Relaxed crystal structures

Ag2PbSe2S (Cmc21), relaxed in r2SCAN+rVV10:
{"group": "Cmc2_1", "cell": {"a": 12.796, "b": 7.333, "c": 6.943}, "sites": [["Ag", "8b", 0.1555, 0.1706, 0], ["Pb", "4a", 0, 0.3238, 0.4877], ["Se", "8b", 0.1728, 0.166, 0.3756], ["S", "4a", 0, 0.3376, 0.8678]]}

Ag2SnTe2S (Cmc21), relaxed in r2SCAN+rVV10:
{"group": "Cmc2_1", "cell": {"a": 13.354, "b": 7.501, "c": 7.086}, "sites": [["Ag", "8b", 0.145, 0.1744, 0], ["Sn", "4a", 0, 0.3425, 0.5023], ["Te", "8b", 0.1694, 0.1765, 0.3858], ["S", "4a", 0, 0.35, 0.8631]]}

Cu2GeSe2S (Cmc21), relaxed in r2SCAN+rVV10:
{"group": "Cmc2_1", "cell": {"a": 11.524, "b": 6.625, "c": 6.323}, "sites": [["Cu", "8b", 0.1545, 0.1738, 0], ["Ge", "4a", 0, 0.3338, 0.4903], ["Se", "8b", 0.1687, 0.1686, 0.3762], ["S", "4a", 0, 0.3362, 0.8663]]}

Cu2SnSe2S (Cmc21), relaxed in PBEsol:
{"group": "Cmc2_1", "cell": {"a": 11.802, "b": 6.783, "c": 6.495}, "sites": [["Cu", "8b", 0.1594, 0.1735, 0], ["Sn", "4a", 0, 0.3234, 0.4957], ["Se", "8b", 0.1788, 0.1543, 0.3655], ["S", "4a", 0, 0.3173, 0.8882]]}
